Relaxed crystal structures

Sn2P2Se6 (P21/c), relaxed in HSE06+D3:
{"group": "P2_1/c", "cell": {"a": 6.654, "b": 7.612, "c": 11.48, "beta": 124.6}, "sites": [["Sn", "4e", 0.2182, 0.1204, 0.2616], ["P", "4e", 0.1283, 0.6058, 0.0659], ["Se", "4e", 0.1062, 0.189, 0.9431], ["Se", "4e", 0.2963, 0.6976, 0.9593], ["Se", "4e", 0.3876, 0.012, 0.7719]]}

ZrSnSe3 (Pnma), relaxed in HSE06+D3:
{"group": "Pnma", "cell": {"a": 9.532, "b": 3.806, "c": 13.919}, "sites": [["Sn", "4c", 0.4567, 0.75, 0.1646], ["Zr", "4c", 0.162, 0.25, 0.0475], ["Se", "4c", 0.9884, 0.75, 0.114], ["Se", "4c", 0.3313, 0.75, 0.9806], ["Se", "4c", 0.2702, 0.25, 0.2216]]}

Sn4Se3S (Pm), relaxed in HSE06+D3:
{"group": "Pm", "cell": {"a": 11.182, "b": 4.052, "c": 4.412, "beta": 89.98}, "sites": [["Sn", "1a", 0.12, 0, 0.1], ["Sn", "1b", 0.3832, 0.5, 0.6368], ["Sn", "1b", 0.8825, 0.5, 0.8992], ["Sn", "1a", 0.6093, 0, 0.402], ["Se", "1a", 0.8508, 0, 0.486], ["Se", "1b", 0.6393, 0.5, 0.9894], ["Se", "1b", 0.1433, 0.5, 0.5175], ["S", "1a", 0.3496, 0, 0.0148]]}

ZrSnSe2S (Pnma), relaxed in HSE06+D3:
{"group": "Pnma", "cell": {"a": 9.391, "b": 3.778, "c": 13.902}, "sites": [["Sn", "4c", 0.4593, 0.75, 0.1663], ["Zr", "4c", 0.164, 0.25, 0.0513], ["Se", "4c", 0.9851, 0.75, 0.1148], ["Se", "4c", 0.3335, 0.75, 0.9813], ["S", "4c", 0.2791, 0.25, 0.2127]]}

ZrSnSe3 (R-3), relaxed in HSE06+D3:
{"group": "R-3", "cell": {"a": 6.844, "c": 19.555}, "sites": [["Sn", "6c", 0, 0, 0.357], ["Zr", "6c", 0, 0, 0.1572], ["Se", "18f", 0.3201, 0.0315, 0.2458]]}

BaZr2SnSe6 (P21/m), relaxed in HSE06+D3:
{"group": "P2_1/m", "cell": {"a": 8.865, "b": 3.918, "c": 14.405, "beta": 90.96}, "sites": [["Sn", "2e", 0.523, 0.75, 0.1808], ["Ba", "2e", 0.058, 0.75, 0.3261], ["Zr", "2e", 0.17, 0.25, 0.0489], ["Zr", "2e", 0.6613, 0.25, 0.4342], ["Se", "2e", 0.9812, 0.75, 0.1098], ["Se", "2e", 0.3443, 0.75, 0.9916], ["Se", "2e", 0.297, 0.25, 0.2152], ["Se", "2e", 0.4657, 0.75, 0.39], ["Se", "2e", 0.8343, 0.75, 0.5043], ["Se", "2e", 0.7682, 0.25, 0.2727]]}

TiSnSe2S (Pnma), relaxed in HSE06+D3:
{"group": "Pnma", "cell": {"a": 9.158, "b": 3.617, "c": 13.435}, "sites": [["Sn", "4c", 0.4565, 0.75, 0.1678], ["Ti", "4c", 0.1618, 0.25, 0.0516], ["Se", "4c", 0.9859, 0.75, 0.1105], ["Se", "4c", 0.3237, 0.75, 0.9799], ["S", "4c", 0.2642, 0.25, 0.2123]]}

Hf2Sn2Se5S (Pmn21), relaxed in HSE06+D3:
{"group": "Pmn2_1", "cell": {"a": 3.774, "b": 9.408, "c": 14.054}, "sites": [["Sn", "2a", 0.5, 0.2129, 0.166], ["Sn", "2a", 0, 0.2945, 0.8315], ["Hf", "2a", 0, 0.9199, 0.0499], ["Hf", "2a", 0.5, 0.5955, 0.9485], ["Se", "2a", 0.5, 0.7413, 0.1117], ["Se", "2a", 0.5, 0.0891, 0.9827], ["Se", "2a", 0, 0.7734, 0.886], ["Se", "2a", 0, 0.4241, 0.0133], ["Se", "2a", 0.5, 0.4857, 0.7769], ["S", "2a", 0, 0.0316, 0.2093]]}

Hf2Sn2Se5S (Pmn21), relaxed in r2SCAN:
{"group": "Pmn2_1", "cell": {"a": 3.828, "b": 9.799, "c": 14.749}, "sites": [["Sn", "2a", 0.5, 0.1924, 0.161], ["Sn", "2a", 0, 0.3127, 0.8321], ["Hf", "2a", 0, 0.9118, 0.0489], ["Hf", "2a", 0.5, 0.6017, 0.945], ["Se", "2a", 0.5, 0.7375, 0.1043], ["Se", "2a", 0.5, 0.0786, 0.9877], ["Se", "2a", 0, 0.7751, 0.8888], ["Se", "2a", 0, 0.4329, 0.0041], ["Se", "2a", 0.5, 0.4935, 0.78], ["S", "2a", 0, 0.0209, 0.2024]]}

Ba2Sn2TeSe3 (Pc), relaxed in HSE06+D3:
{"group": "Pc", "cell": {"a": 6.408, "b": 12.128, "c": 6.404, "beta": 99.06}, "sites": [["Ba", "2a", 0.0867, 0.8596, 0.2751], ["Ba", "2a", 0.9072, 0.6391, 0.7229], ["Sn", "2a", 0.5508, 0.8678, 0.8667], ["Sn", "2a", 0.4352, 0.6171, 0.1798], ["Se", "2a", 0.1367, 0.8776, 0.7894], ["Se", "2a", 0.8537, 0.6205, 0.2148], ["Se", "2a", 0.3989, 0.6008, 0.6033], ["Te", "2a", 0.606, 0.896, 0.4168]]}

Zr2Sn2Se5S (Pmn21), relaxed in HSE06+D3:
{"group": "Pmn2_1", "cell": {"a": 3.813, "b": 9.312, "c": 14.034}, "sites": [["Sn", "2a", 0.5, 0.2186, 0.166], ["Sn", "2a", 0, 0.2922, 0.8333], ["Zr", "2a", 0, 0.9216, 0.0516], ["Zr", "2a", 0.5, 0.5964, 0.9487], ["Se", "2a", 0.5, 0.7416, 0.1133], ["Se", "2a", 0.5, 0.0927, 0.9833], ["Se", "2a", 0, 0.7753, 0.8863], ["Se", "2a", 0, 0.4226, 0.0144], ["Se", "2a", 0.5, 0.4834, 0.7767], ["S", "2a", 0, 0.0375, 0.211]]}

HfSnSe2S (Pmn21), relaxed in HSE06+D3:
{"group": "Pmn2_1", "cell": {"a": 3.75, "b": 9.351, "c": 13.892}, "sites": [["Sn", "2a", 0.5, 0.2038, 0.167], ["Sn", "2a", 0, 0.289, 0.8287], ["Hf", "2a", 0, 0.907, 0.0542], ["Hf", "2a", 0.5, 0.5898, 0.9525], ["S", "2a", 0.5, 0.739, 0.1068], ["S", "2a", 0, 0.0206, 0.2149], ["Se", "2a", 0.5, 0.0793, 0.9845], ["Se", "2a", 0, 0.7668, 0.8869], ["Se", "2a", 0, 0.4151, 0.0158], ["Se", "2a", 0.5, 0.4826, 0.777]]}

HfSnSe2S (Pnma), relaxed in HSE06+D3:
{"group": "Pnma", "cell": {"a": 9.351, "b": 3.743, "c": 13.768}, "sites": [["Sn", "4c", 0.4549, 0.75, 0.1709], ["Hf", "4c", 0.1548, 0.25, 0.0493], ["S", "4c", 0.9901, 0.75, 0.1064], ["Se", "4c", 0.3316, 0.75, 0.9846], ["Se", "4c", 0.2613, 0.25, 0.226]]}
